Relaxed surfaces of Zn4FeAlO7 (P2/m)

Miller indices refer to the conventional cell with roughly a = 12.4 Å, b = 3.2 Å, c = 12.6 Å, beta = 118.7°. A slab's termination, or an adsorbate's site, needn't be the most stable one. Unless it was free, the lattice is the bulk crystal's, which may come from another functional.

A (100) slab (4 Al, 4 Fe, 28 O and 16 Zn atoms), relaxed in r2SCAN+U with the first 28 atoms held:
52
Lattice="6.3849 0 0 3.1925 12.2892 0 0 0 24.0387" pbc="T T F"
O 3.192 0.369 10.156
O 6.385 0.369 10.156
Zn 1.596 3.487 10.492
Zn 4.789 3.487 10.492
O 4.789 9.995 10.695
O 7.981 9.995 10.695
O 3.192 7.086 11.189
O 6.385 7.086 11.189
Zn 4.789 8.178 11.363
Zn 7.981 8.178 11.363
Al 3.192 0.875 11.817
Al 6.385 0.875 11.817
O 1.596 4.775 11.98
O 4.789 4.775 11.98
O 1.596 1.808 12.059
O 4.789 1.808 12.059
Al 3.192 5.708 12.222
Al 6.385 5.708 12.222
Zn 4.789 10.694 12.676
Zn 7.981 10.694 12.676
O 3.192 11.786 12.849
O 6.385 11.786 12.849
O 4.789 8.878 13.343
O 7.981 8.878 13.343
Zn 1.596 3.096 13.547
Zn 4.789 3.096 13.547
O 3.192 6.214 13.883
O 6.385 6.214 13.883
Zn 4.789 11.494 7.501
Zn 7.981 11.494 7.501
O 1.596 1.163 7.73
O 4.789 1.163 7.73
O 3.192 10.675 7.853
O 6.385 10.675 7.853
Fe 3.192 1.517 8.66
Fe 6.385 1.517 8.66
O 3.192 3.174 9.568
O 6.385 3.174 9.568
Zn 3.192 10.643 9.824
Zn 6.385 10.643 9.824
Zn 3.192 8.229 14.215
Zn 6.385 8.229 14.215
O 3.192 3.41 14.47
O 6.385 3.41 14.47
Fe 3.192 5.066 15.379
Fe 6.385 5.066 15.379
O 3.192 8.197 16.186
O 6.385 8.197 16.186
O 1.596 5.42 16.308
O 4.789 5.42 16.308
Zn 4.789 7.378 16.538
Zn 7.981 7.378 16.538

A (10-1) slab (4 Al, 4 Fe, 28 O and 16 Zn atoms), relaxed in r2SCAN+U with the first 28 atoms held:
52
Lattice="6.3849 0 0 0 13.0157 0 0 0 23.5345" pbc="T T F"
O 0 6.378 9.93
O 3.192 6.378 9.93
Zn 1.596 9.546 10.35
Zn 4.789 9.546 10.35
O 1.596 3.726 10.383
O 4.789 3.726 10.383
O 0 0.898 10.918
O 3.192 0.898 10.918
Zn 1.596 1.817 10.879
Zn 4.789 1.817 10.879
O 1.596 11.04 11.579
O 4.789 11.04 11.579
Zn 0 12.143 11.691
Zn 3.192 12.143 11.691
Zn 0 7.088 11.844
Zn 3.192 7.088 11.844
O 1.596 8.191 11.955
O 4.789 8.191 11.955
O 0 5.318 12.616
O 3.192 5.318 12.616
Zn 1.596 4.399 12.655
Zn 4.789 4.399 12.655
O 1.596 2.49 13.151
O 4.789 2.49 13.151
Zn 1.596 9.686 13.185
Zn 4.789 9.686 13.185
O 0 12.853 13.604
O 3.192 12.853 13.604
Zn 1.596 5.354 7.483
Zn 4.789 5.354 7.483
O 0 4.447 7.844
O 3.192 4.447 7.844
O 1.596 7.253 7.78
O 4.789 7.253 7.78
Al 0 7.594 8.626
Al 3.192 7.594 8.626
O 0 9.159 9.336
O 3.192 9.159 9.336
Fe 0 4.546 9.789
Fe 3.192 4.546 9.789
Fe 0 1.67 13.745
Fe 3.192 1.67 13.745
O 0 10.072 14.199
O 3.192 10.072 14.199
Al 0 11.638 14.909
Al 3.192 11.638 14.909
O 0 1.768 15.69
O 3.192 1.768 15.69
O 1.596 11.978 15.755
O 4.789 11.978 15.755
Zn 1.596 0.861 16.051
Zn 4.789 0.861 16.051

A (001) slab (4 Al, 4 Fe, 28 O and 16 Zn atoms), relaxed in r2SCAN+U with the first 28 atoms held:
52
Lattice="6.3849 0 0 3.1925 12.5948 0 0 0 23.4471" pbc="T T F"
O 3.192 6.499 9.963
O 6.385 6.499 9.963
Zn 4.789 9.861 10.157
Zn 7.981 9.861 10.157
O 1.596 4.151 10.383
O 4.789 4.151 10.383
O 3.192 1.259 10.759
O 6.385 1.259 10.759
Zn 1.596 2.241 10.857
Zn 4.789 2.241 10.857
O 4.789 11.31 11.497
O 7.981 11.31 11.497
Fe 3.192 7.337 11.612
Fe 6.385 7.337 11.612
Fe 3.192 12.285 11.835
Fe 6.385 12.285 11.835
O 4.789 8.312 11.95
O 7.981 8.312 11.95
Zn 1.596 4.786 12.59
Zn 4.789 4.786 12.59
O 3.192 5.768 12.688
O 6.385 5.768 12.688
O 1.596 2.877 13.064
O 4.789 2.877 13.064
Zn 4.789 9.761 13.29
Zn 7.981 9.761 13.29
O 3.192 0.528 13.485
O 6.385 0.528 13.485
O 4.789 7.29 7.327
O 7.981 7.29 7.327
Zn 1.596 5.451 7.392
Zn 4.789 5.451 7.392
O 3.192 4.521 7.967
O 6.385 4.521 7.966
Zn 3.192 7.847 8.227
Zn 6.385 7.847 8.227
O 3.192 9.369 9.394
O 6.385 9.369 9.394
Al 3.192 4.795 9.693
Al 6.385 4.795 9.693
Al 3.192 2.232 13.754
Al 6.385 2.232 13.754
O 3.192 10.253 14.054
O 6.385 10.253 14.054
Zn 3.192 11.776 15.22
Zn 6.385 11.776 15.22
O 3.192 2.506 15.481
O 6.385 2.506 15.481
Zn 1.596 1.576 16.056
Zn 4.789 1.576 16.056
O 4.789 12.332 16.12
O 7.981 12.332 16.12

A (31-3) slab (12 Al, 12 Fe, 84 O and 48 Zn atoms), relaxed in r2SCAN+U with the first 76 atoms held:
156
Lattice="13.0157 0 0 6.2157 14.2869 0 0 0 29.4916" pbc="T T F"
O 11.04 7.004 11.318
Fe 4.538 4.573 11.363
O 7.292 2.005 11.532
O 9.143 4.257 11.649
Zn 14.832 6.485 11.788
O 5.318 8.843 11.808
Zn 5.091 1.518 11.972
Al 7.556 3.763 12.095
O 3.726 6.117 12.12
Zn 9.546 6.091 12.143
O 14.752 13.265 12.116
Zn 7.088 8.27 12.326
Zn 12.143 8.157 12.428
O 4.479 3.162 12.638
Zn 9.686 10.336 12.611
O 15.505 10.31 12.634
Al 11.676 12.664 12.659
Zn 7.924 0.622 12.781
O 13.913 7.584 12.946
Zn 4.399 9.942 12.966
O 10.088 12.17 13.105
O 5.724 0.135 13.221
O 8.191 9.423 13.435
Fe 14.694 11.854 13.39
O 12.853 11.717 13.514
O 6.378 6.85 13.608
Fe 4.538 6.713 13.732
O 11.04 9.144 13.687
O 7.292 4.145 13.901
O 9.143 6.398 14.017
Zn 14.832 8.625 14.157
O 5.318 10.983 14.177
Zn 5.091 3.658 14.341
O 8.537 1.118 14.485
Al 7.556 5.903 14.464
Zn 9.546 8.232 14.512
O 3.726 8.257 14.489
Zn 7.088 10.41 14.695
Zn 12.143 10.297 14.797
Al 5.46 0.517 15.028
O 4.479 5.302 15.007
Zn 9.686 12.476 14.98
O 15.505 12.451 15.003
Zn 7.924 2.762 15.15
O 13.913 9.724 15.315
Zn 17.415 12.083 15.335
O 3.873 0.023 15.474
O 5.724 2.275 15.59
O 8.191 11.563 15.804
Fe 14.694 13.994 15.759
O 12.853 13.857 15.883
O 6.378 8.99 15.977
Fe 4.538 8.853 16.101
O 11.04 11.284 16.056
O 7.292 6.285 16.27
O 9.143 8.538 16.386
Zn 14.832 10.765 16.526
O 18.334 13.124 16.546
Zn 5.091 5.798 16.71
Al 7.556 8.043 16.833
O 8.537 3.258 16.853
Zn 9.546 10.372 16.881
O 16.742 10.397 16.858
Zn 7.088 12.55 17.064
Zn 12.143 12.437 17.166
Zn 3.47 0.329 17.349
O 9.29 0.304 17.372
Al 5.46 2.657 17.397
O 4.479 7.442 17.376
Zn 7.924 4.902 17.519
O 13.913 11.864 17.684
Zn 17.415 14.223 17.704
O 3.873 2.163 17.843
O 5.724 4.415 17.959
Fe 8.478 1.847 18.128
O 8.191 13.703 18.173
O 14.651 8.917 7.252
O 5.088 3.895 7.46
Zn 6.966 4.149 7.856
O 15.491 5.859 8
Zn 4.345 5.528 8.094
Zn 14.103 10.326 8.247
O 7.936 5.622 8.266
Zn 9.749 6.012 8.433
Fe 14.769 7.537 8.426
O 10.169 7.9 8.417
Al 11.767 8.482 8.455
O 12.104 10.185 8.65
O 12.921 7.293 8.83
O 6.8 2.522 8.851
Fe 4.901 2.67 8.93
O 11.009 4.84 9.147
O 5.203 6.618 9.364
O 13.672 14.186 9.434
Zn 15.034 4.735 9.456
Al 7.905 1.563 9.822
O 9.571 1.811 9.754
O 14.906 11.065 9.759
Zn 11.858 13.927 9.84
O 3.712 3.851 9.851
Zn 7.01 6.203 9.911
O 4.604 1.152 10.087
Zn 10.09 3.516 10.07
Zn 12.225 5.902 10.168
O 15.458 8.084 10.228
Zn 9.652 8.243 10.325
Zn 14.609 12.813 10.299
Al 11.705 10.63 10.36
Zn 4.381 7.791 10.568
O 10.119 10.041 10.743
O 13.882 5.167 10.807
O 11.858 12.334 10.886
O 8.164 7.275 11.034
Fe 14.712 9.645 11.043
O 6.391 4.697 11.169
O 12.863 9.621 11.206
O 6.624 1.723 18.323
O 6.368 11.086 18.286
Fe 17.535 11.061 18.449
O 11.068 13.432 18.457
O 7.373 8.373 18.606
O 12.15 1.252 18.685
O 9.112 10.666 18.748
Zn 14.85 12.916 18.924
Al 7.526 10.077 19.132
Zn 4.622 7.894 19.193
Zn 9.579 12.464 19.166
Zn 0.791 0.518 19.324
O 16.789 12.623 19.264
Zn 2.926 2.904 19.422
O 8.411 5.268 19.404
Zn 6.005 0.217 19.581
O 9.304 2.569 19.641
O 3.445 4.608 19.738
Al 5.111 4.857 19.67
Zn 7.373 6.78 19.652
O 4.325 9.642 19.733
Zn 10.998 1.684 20.036
O 5.559 6.521 20.058
O 14.029 14.09 20.128
O 2.007 1.579 20.345
Fe 8.115 3.751 20.561
O 6.216 3.898 20.64
O 6.311 13.414 20.662
O 7.127 10.522 20.841
Al 7.465 12.225 21.037
Zn 3.267 0.407 21.059
O 9.063 12.807 21.075
Fe 17.479 13.169 21.066
O 5.08 0.798 21.225
Zn 5.128 10.381 21.245
Zn 8.671 0.892 21.398
O 10.541 0.561 21.492
Zn 6.05 2.271 21.636
O 7.928 2.525 22.032
O 17.597 11.79 22.24

A (210) slab (16 Al, 16 Fe, 112 O and 64 Zn atoms), relaxed in r2SCAN+U with the first 96 atoms held:
208
Lattice="14.4974 0 0 -3.3366 21.8983 0 0 0 26.0612" pbc="T T F"
Zn 5.274 0.787 10.888
Zn 10.854 11.736 10.888
O 8.057 5.858 10.988
O 4.775 6.54 10.986
O 1.532 7.105 11.033
O -0.86 16.807 10.988
O 10.355 17.489 10.986
O 7.113 18.054 11.033
O 12.945 7.61 11.177
O 4.028 18.559 11.177
Zn 0.928 4.831 11.314
Zn 9.399 7.213 11.318
Zn 6.508 15.78 11.314
Zn 0.482 18.162 11.318
Fe 4.074 3.674 11.371
Zn 12.308 5.679 11.352
Fe 9.654 14.623 11.371
Zn 3.391 16.628 11.352
O 0.153 9.839 11.465
O 5.733 20.788 11.465
O 11.422 10.001 11.624
O 2.505 20.95 11.624
O 7.25 1.664 11.663
O -1.667 12.614 11.663
O 4.021 1.827 11.821
O 9.602 12.776 11.821
Zn 6.364 5.987 11.934
Fe 0.1 7.992 11.915
Zn -2.554 16.936 11.934
Fe 5.681 18.941 11.915
Zn 9.273 4.452 11.968
Zn 3.246 6.835 11.972
Zn 0.356 15.402 11.968
Zn 8.827 17.784 11.972
O 5.726 4.056 12.109
O 11.307 15.005 12.109
O 2.642 4.561 12.253
O -0.6 5.126 12.3
O 10.615 5.808 12.298
O 8.223 15.51 12.253
O 4.98 16.075 12.3
O 1.698 16.757 12.298
Zn -1.1 10.879 12.398
Zn 4.481 21.828 12.398
O 9.057 8.613 12.62
O 0.14 19.562 12.62
Al 6.783 2.95 12.93
Al 12.364 13.899 12.93
Al 10.482 9.433 13.131
Al 1.565 20.382 13.131
O 8.209 3.77 13.441
O -0.708 14.719 13.441
Zn 3.868 1.503 13.663
Zn 9.448 12.452 13.663
O 6.651 6.575 13.764
O 3.369 7.256 13.761
O 0.126 7.821 13.809
O -2.266 17.524 13.764
O 8.949 18.206 13.761
O 5.707 18.77 13.809
O 11.539 8.326 13.952
O 2.622 19.276 13.952
Fe 2.668 4.391 14.146
Zn -0.478 5.548 14.09
Zn 10.902 6.396 14.128
Zn 7.993 7.93 14.094
Fe 8.248 15.34 14.146
Zn 5.102 16.497 14.09
Zn 1.985 17.345 14.128
Zn -0.924 18.879 14.094
O -1.253 10.556 14.24
O 4.327 21.505 14.24
O 5.844 2.381 14.438
O 10.016 10.718 14.399
O 11.424 13.33 14.438
O 1.099 21.667 14.399
O 2.615 2.543 14.596
O 8.196 13.492 14.596
Zn 7.867 5.169 14.743
Zn 4.957 6.703 14.709
Zn 1.84 7.551 14.747
Fe -1.306 8.708 14.69
Zn -1.05 16.118 14.743
Zn 10.538 17.653 14.709
Zn 7.421 18.501 14.747
Fe 4.275 19.657 14.69
O 4.32 4.772 14.885
O 9.901 15.722 14.885
O 1.236 5.278 15.028
O 6.817 16.227 15.028
O 12.491 5.843 15.075
O 9.209 6.524 15.073
O 3.574 16.792 15.075
O 0.292 17.473 15.073
Zn 6.411 0.647 15.173
Zn 11.992 11.596 15.173
O 11.869 7.336 7.025
O 2.952 18.285 7.025
Al 13.112 7.915 7.959
Al 4.195 18.864 7.959
O 6.001 5.098 8.221
Zn 10.594 6.716 8.228
O 11.581 16.048 8.221
Zn 1.677 17.665 8.228
O 9.456 5.243 8.264
O -0.002 6.976 8.34
O 0.539 16.193 8.264
O 5.579 17.926 8.34
O 3.016 6.332 8.382
O 8.596 17.281 8.382
Zn 6.991 0.246 8.683
Zn 12.572 11.195 8.683
Fe 5.685 3.28 8.751
Zn 2.466 4.593 8.81
O 1.957 9.245 8.814
Fe 11.266 14.229 8.751
Zn 8.046 15.542 8.81
O 7.538 20.194 8.814
Zn -0.635 5.206 8.906
Zn 4.945 16.155 8.906
O 5.513 1.307 8.997
O 12.753 9.306 8.968
O 11.093 12.256 8.997
O 3.836 20.255 8.968
Zn 7.763 5.254 9.101
Zn 4.769 6.176 9.142
Fe 1.728 7.5 9.089
Zn -1.154 16.204 9.101
Zn 10.35 17.125 9.142
Fe 7.309 18.449 9.089
O 8.69 0.846 9.251
O -0.227 11.795 9.251
Zn 10.497 4.141 9.383
Zn 1.58 15.091 9.383
O 7.377 3.315 9.474
O 3.99 3.672 9.512
O 0.813 4.192 9.507
O 12.122 5.112 9.492
O -1.54 14.264 9.474
O 9.57 14.622 9.512
O 6.394 15.141 9.507
O 3.205 16.061 9.492
Zn 0.818 10.305 9.726
Zn 6.398 21.254 9.726
O 10.438 7.887 9.84
O 1.521 18.836 9.84
Al 8.374 2.192 10.305
Al -0.543 13.141 10.305
Al 11.838 8.708 10.417
Al 2.921 19.657 10.417
O 9.828 3.03 10.759
O 0.911 13.979 10.759
O 7.437 9.352 15.302
O -1.48 20.301 15.302
Al 5.428 3.675 15.644
Al 11.008 14.624 15.644
Al 8.891 10.19 15.756
Al -0.026 21.139 15.756
O 6.828 4.495 16.221
O -2.089 15.444 16.221
Zn 1.95 2.078 16.335
Zn 7.531 13.027 16.335
O -1.221 8.71 16.549
O 4.359 19.659 16.549
O 5.144 7.271 16.569
O 1.955 8.19 16.554
O 9.889 9.067 16.587
O 10.724 18.22 16.569
O 7.536 19.14 16.554
O 0.971 20.016 16.587
Zn 6.769 8.241 16.678
Zn -2.148 19.19 16.678
O 2.995 0.587 16.811
O 8.576 11.536 16.811
Zn 12.497 6.207 16.92
Zn 3.58 17.156 16.92
Fe 1.04 4.883 16.972
Zn 9.502 7.128 16.96
Fe 6.62 15.832 16.972
Zn 0.585 18.077 16.96
O 6.172 0.126 17.064
O 4.513 3.077 17.094
O 11.753 11.076 17.064
O 10.093 14.026 17.094
O 0.811 3.137 17.247
Zn 3.404 7.176 17.155
O 6.391 14.086 17.247
Zn 8.984 18.125 17.155
Zn 0.302 7.79 17.251
Fe 11.581 9.103 17.31
Zn 5.883 18.739 17.251
Fe 2.664 20.052 17.31
Zn 4.694 1.188 17.378
Zn 10.275 12.137 17.378
O 2.77 5.406 17.721
O -0.248 6.05 17.68
O 8.351 16.355 17.721
O 5.333 17 17.68
Zn 6.672 5.666 17.833
O 7.809 7.139 17.797
O 11.265 7.284 17.84
Zn -2.245 16.615 17.833
O -1.108 18.088 17.797
O 2.348 18.233 17.84
Al 4.154 4.468 18.102
Al 9.734 15.417 18.102
O 5.397 5.047 19.036
O 10.977 15.996 19.036
